Relaxed structures: F-43m GaN(110) on Fm-3m KF(100)

6 cells of GaN(110) on 6 of KF(100), with [1-1-1] along [011]; the film is strained by +1.6% and −4.2% in the plane and +0.7% along its normal. The learned potential PET-MAD placed the film on the substrate, for up to three pairs of terminations. DFT then relaxed up to 6 Å on each side of the interface, with the rest of the substrate held and the rest of the film rigid, and the same atoms of each slab alone.

The interface (42 F, 72 Ga, 42 K and 72 N atoms), relaxed in r2SCAN+rVV10:
228
Lattice="7.4622 0 0 0 11.1933 0 0 0 50.4" pbc="T T F"
K 0 0 7.046
K 3.731 0 7.046
K 0 3.731 7.046
K 3.731 3.731 7.046
K 0 7.462 7.046
K 3.731 7.462 7.046
F 1.865 1.864 7.068
F 5.596 1.864 7.068
F 1.865 5.595 7.068
F 5.596 5.595 7.068
F 1.865 9.326 7.068
F 5.596 9.326 7.068
F 0.004 0.005 9.68
F 3.735 0.005 9.68
K 1.875 1.873 9.693
K 5.606 1.873 9.693
F 0.004 3.737 9.68
F 3.735 3.737 9.68
K 1.875 5.604 9.693
K 5.606 5.604 9.693
F 0.004 7.468 9.68
F 3.735 7.468 9.68
K 1.875 9.335 9.693
K 5.606 9.335 9.693
K 0 0 12.336
K 3.731 0 12.336
F 1.866 1.866 12.336
F 5.597 1.866 12.336
K 0 3.731 12.336
K 3.731 3.731 12.336
F 1.866 5.597 12.336
F 5.597 5.597 12.336
K 0 7.462 12.336
K 3.731 7.462 12.336
F 1.866 9.328 12.336
F 5.597 9.328 12.336
F 0 0 14.974
F 3.731 0 14.974
K 1.866 1.866 14.974
K 5.597 1.866 14.974
F 0 3.731 14.974
F 3.731 3.731 14.974
K 1.866 5.597 14.974
K 5.597 5.597 14.974
F 0 7.462 14.974
F 3.731 7.462 14.974
K 1.866 9.328 14.974
K 5.597 9.328 14.974
K 0 0 17.613
K 3.731 0 17.613
F 1.866 1.866 17.613
F 5.597 1.866 17.613
K 0 3.731 17.613
K 3.731 3.731 17.613
F 1.866 5.597 17.613
F 5.597 5.597 17.613
K 0 7.462 17.613
K 3.731 7.462 17.613
F 1.866 9.328 17.613
F 5.597 9.328 17.613
K 1.885 1.812 20.215
K 5.554 5.585 20.173
F 7.449 7.465 20.25
K 5.656 9.323 20.184
F 7.445 0.034 20.281
K 5.6 1.88 20.284
F 0.056 3.699 20.291
F 3.675 3.669 20.278
K 1.893 5.604 20.266
F 3.746 7.552 20.303
K 1.835 9.364 20.263
F 3.787 11.156 20.336
F 5.433 5.694 22.603
F 5.722 1.926 22.83
F 1.8 5.498 22.835
F 1.719 9.495 22.759
K 7.219 3.975 22.899
K 0.051 7.412 22.97
K 3.537 7.412 23.006
K 4.137 10.775 23.023
K 3.744 3.716 23.15
K 0.238 0.405 23.521
F 5.54 8.774 24.095
F 2.767 1.306 24.232
N 5.347 0.585 25.698
N 0.347 2.49 25.664
N 5.365 6.198 25.724
N 0.403 7.997 25.721
N 2.92 9.926 25.73
Ga 3.473 0.526 25.82
N 2.891 4.319 25.751
Ga 5.991 7.972 25.778
Ga 6.003 2.272 25.967
Ga 1.087 4.146 26.01
Ga 3.576 6.005 26.047
Ga 1.136 9.656 25.973
Ga 0.963 1.508 27.285
N 2.858 1.544 27.349
Ga 5.947 5.271 27.306
Ga 0.958 7.112 27.32
Ga 3.487 8.999 27.308
N 5.38 8.989 27.323
Ga 5.927 10.837 27.272
N 0.383 10.852 27.306
Ga 3.461 3.37 27.35
N 5.359 3.412 27.36
N 0.385 5.263 27.373
N 2.867 7.145 27.386
Ga 3.452 0.584 28.941
N 5.367 0.588 28.927
N 0.39 2.45 28.927
N 5.368 6.191 28.948
N 0.39 8.058 28.946
Ga 5.941 8.055 28.933
N 2.877 9.922 28.944
Ga 5.942 2.443 28.968
Ga 0.966 4.31 28.984
N 2.877 4.328 28.961
Ga 3.457 6.189 28.989
Ga 0.965 9.918 28.95
Ga 0.966 1.52 30.535
N 2.878 1.527 30.541
Ga 3.454 3.383 30.548
N 5.366 3.396 30.546
Ga 5.938 5.258 30.54
Ga 0.96 7.127 30.539
Ga 3.453 8.992 30.537
N 5.364 8.989 30.538
Ga 5.934 10.85 30.53
N 0.385 10.858 30.539
N 0.386 5.264 30.552
N 2.871 7.134 30.558
Ga 3.453 0.59 32.138
N 5.363 0.595 32.138
N 0.388 2.461 32.138
Ga 5.941 2.455 32.138
Ga 0.966 4.321 32.138
N 2.875 4.326 32.138
Ga 3.453 6.187 32.138
N 5.363 6.192 32.138
N 0.388 8.057 32.138
Ga 5.941 8.052 32.138
Ga 0.966 9.918 32.138
N 2.875 9.923 32.138
Ga 0.966 1.523 33.739
N 2.875 1.528 33.738
Ga 3.453 3.388 33.739
N 5.363 3.393 33.738
N 0.388 5.259 33.738
Ga 5.941 5.254 33.739
Ga 0.966 7.119 33.739
N 2.875 7.125 33.738
Ga 3.453 8.985 33.739
N 5.363 8.99 33.738
N 0.388 10.856 33.738
Ga 5.941 10.851 33.739
Ga 3.453 0.59 35.339
N 5.363 0.595 35.339
N 0.388 2.461 35.339
Ga 5.941 2.455 35.339
Ga 0.966 4.321 35.339
N 2.875 4.326 35.339
Ga 3.453 6.187 35.339
N 5.363 6.192 35.339
N 0.388 8.057 35.339
Ga 5.941 8.052 35.339
Ga 0.966 9.918 35.339
N 2.875 9.923 35.339
Ga 0.966 1.523 36.94
N 2.875 1.528 36.939
Ga 3.453 3.388 36.94
N 5.363 3.393 36.939
N 0.388 5.259 36.939
Ga 5.941 5.254 36.94
Ga 0.966 7.119 36.94
N 2.875 7.125 36.939
Ga 3.453 8.985 36.94
N 5.363 8.99 36.939
N 0.388 10.856 36.939
Ga 5.941 10.851 36.94
Ga 3.453 0.59 38.54
N 5.363 0.595 38.54
N 0.388 2.461 38.54
Ga 5.941 2.455 38.54
Ga 0.966 4.321 38.54
N 2.875 4.326 38.54
Ga 3.453 6.187 38.54
N 5.363 6.192 38.54
N 0.388 8.057 38.54
Ga 5.941 8.052 38.54
Ga 0.966 9.918 38.54
N 2.875 9.923 38.54
Ga 0.969 1.514 40.116
N 2.879 1.52 40.143
Ga 3.456 3.38 40.116
N 5.367 3.385 40.143
Ga 5.944 5.245 40.116
N 0.392 5.251 40.143
Ga 0.969 7.111 40.116
N 2.879 7.116 40.143
Ga 3.456 8.977 40.116
N 5.367 8.982 40.143
N 0.392 10.847 40.143
Ga 5.944 10.842 40.116
N 5.357 0.598 41.733
N 0.382 2.463 41.733
N 2.869 4.329 41.733
N 5.357 6.195 41.733
N 0.382 8.06 41.733
N 2.869 9.926 41.733
Ga 3.459 0.579 41.776
Ga 5.946 2.444 41.776
Ga 0.972 4.31 41.776
Ga 3.459 6.175 41.776
Ga 5.946 8.041 41.776
Ga 0.972 9.906 41.776
Ga 1.073 1.334 43.12
Ga 3.56 3.2 43.12
Ga 6.047 5.065 43.12
Ga 1.073 6.931 43.12
Ga 3.56 8.796 43.12
Ga 6.047 10.662 43.12
N 2.873 1.519 43.362
N 5.361 3.385 43.362
N 0.386 5.25 43.362
N 2.873 7.116 43.362
N 5.361 8.982 43.362
N 0.386 10.847 43.362

The strained slab of F-43m GaN(110) alone (72 Ga and 72 N atoms), relaxed in r2SCAN+rVV10:
144
Lattice="7.4622 0 0 0 11.1933 0 0 0 30.72" pbc="T T F"
N 5.366 0.59 6.536
N 0.392 2.456 6.536
N 2.879 4.322 6.536
N 5.366 6.187 6.536
N 0.392 8.053 6.536
N 2.879 9.918 6.536
Ga 3.563 0.409 6.772
Ga 6.051 2.274 6.772
Ga 1.076 4.14 6.772
Ga 3.563 6.005 6.772
Ga 6.051 7.871 6.772
Ga 1.076 9.736 6.772
Ga 0.973 1.516 8.125
Ga 3.46 3.382 8.125
Ga 5.947 5.247 8.125
Ga 0.973 7.113 8.125
Ga 3.46 8.978 8.125
Ga 5.947 10.844 8.125
N 2.872 1.538 8.165
N 5.36 3.403 8.165
N 0.385 5.269 8.165
N 2.872 7.134 8.165
N 5.36 9 8.165
N 0.385 10.865 8.165
Ga 3.456 0.585 9.781
N 5.368 0.592 9.761
N 0.393 2.457 9.761
Ga 5.944 2.451 9.781
Ga 0.969 4.316 9.781
N 2.881 4.323 9.761
Ga 3.456 6.182 9.781
N 5.368 6.188 9.761
Ga 5.944 8.047 9.781
N 0.393 8.054 9.761
Ga 0.969 9.913 9.781
N 2.881 9.919 9.761
Ga 0.966 1.525 11.357
N 2.877 1.532 11.364
Ga 3.453 3.391 11.357
N 5.365 3.397 11.364
N 0.39 5.263 11.364
Ga 5.941 5.256 11.357
Ga 0.966 7.122 11.357
N 2.877 7.128 11.364
Ga 3.453 8.987 11.357
N 5.365 8.994 11.364
N 0.39 10.86 11.364
Ga 5.941 10.853 11.357
Ga 3.456 0.592 12.956
N 5.365 0.597 12.956
N 0.39 2.462 12.956
Ga 5.943 2.457 12.956
Ga 0.968 4.323 12.956
N 2.878 4.328 12.956
Ga 3.456 6.188 12.956
N 5.365 6.193 12.956
N 0.39 8.059 12.956
Ga 5.943 8.054 12.956
Ga 0.968 9.919 12.956
N 2.878 9.924 12.956
Ga 0.968 1.524 14.557
N 2.878 1.529 14.557
Ga 3.456 3.39 14.557
N 5.365 3.395 14.557
N 0.39 5.26 14.557
Ga 5.943 5.255 14.557
Ga 0.968 7.121 14.557
N 2.878 7.126 14.557
Ga 3.456 8.986 14.557
N 5.365 8.992 14.557
N 0.39 10.857 14.557
Ga 5.943 10.852 14.557
Ga 3.456 0.592 16.157
N 5.365 0.597 16.157
N 0.39 2.462 16.157
Ga 5.943 2.457 16.157
Ga 0.968 4.323 16.157
N 2.878 4.328 16.157
Ga 3.456 6.188 16.157
N 5.365 6.193 16.157
N 0.39 8.059 16.157
Ga 5.943 8.054 16.157
Ga 0.968 9.919 16.157
N 2.878 9.924 16.157
Ga 0.968 1.524 17.758
N 2.878 1.529 17.758
Ga 3.456 3.39 17.758
N 5.365 3.395 17.758
N 0.39 5.26 17.758
Ga 5.943 5.255 17.758
Ga 0.968 7.121 17.758
N 2.878 7.126 17.758
Ga 3.456 8.986 17.758
N 5.365 8.992 17.758
N 0.39 10.857 17.758
Ga 5.943 10.852 17.758
Ga 3.456 0.592 19.358
N 5.365 0.597 19.358
N 0.39 2.462 19.358
Ga 5.943 2.457 19.358
Ga 0.968 4.323 19.358
N 2.878 4.328 19.358
Ga 3.456 6.188 19.358
N 5.365 6.193 19.358
N 0.39 8.059 19.358
Ga 5.943 8.054 19.358
Ga 0.968 9.919 19.358
N 2.878 9.924 19.358
Ga 0.971 1.516 20.934
Ga 3.459 3.381 20.934
Ga 5.946 5.247 20.934
Ga 0.971 7.112 20.934
Ga 3.459 8.978 20.934
Ga 5.946 10.844 20.934
N 2.881 1.521 20.961
N 5.369 3.387 20.961
N 0.394 5.252 20.961
N 2.881 7.118 20.961
N 5.369 8.983 20.961
N 0.394 10.849 20.961
Ga 3.461 0.58 22.594
N 5.359 0.6 22.552
Ga 5.949 2.446 22.594
N 0.384 2.465 22.552
Ga 0.974 4.311 22.594
N 2.872 4.331 22.552
Ga 3.461 6.177 22.594
N 5.359 6.196 22.552
Ga 5.949 8.043 22.594
N 0.384 8.062 22.552
Ga 0.974 9.908 22.594
N 2.872 9.927 22.552
Ga 1.075 1.335 23.938
Ga 3.562 3.201 23.938
Ga 6.05 5.067 23.938
Ga 1.075 6.932 23.938
Ga 3.562 8.798 23.938
Ga 6.05 10.663 23.938
N 2.876 1.521 24.18
N 5.363 3.387 24.18
N 0.388 5.252 24.18
N 2.876 7.118 24.18
N 5.363 8.983 24.18
N 0.388 10.849 24.18
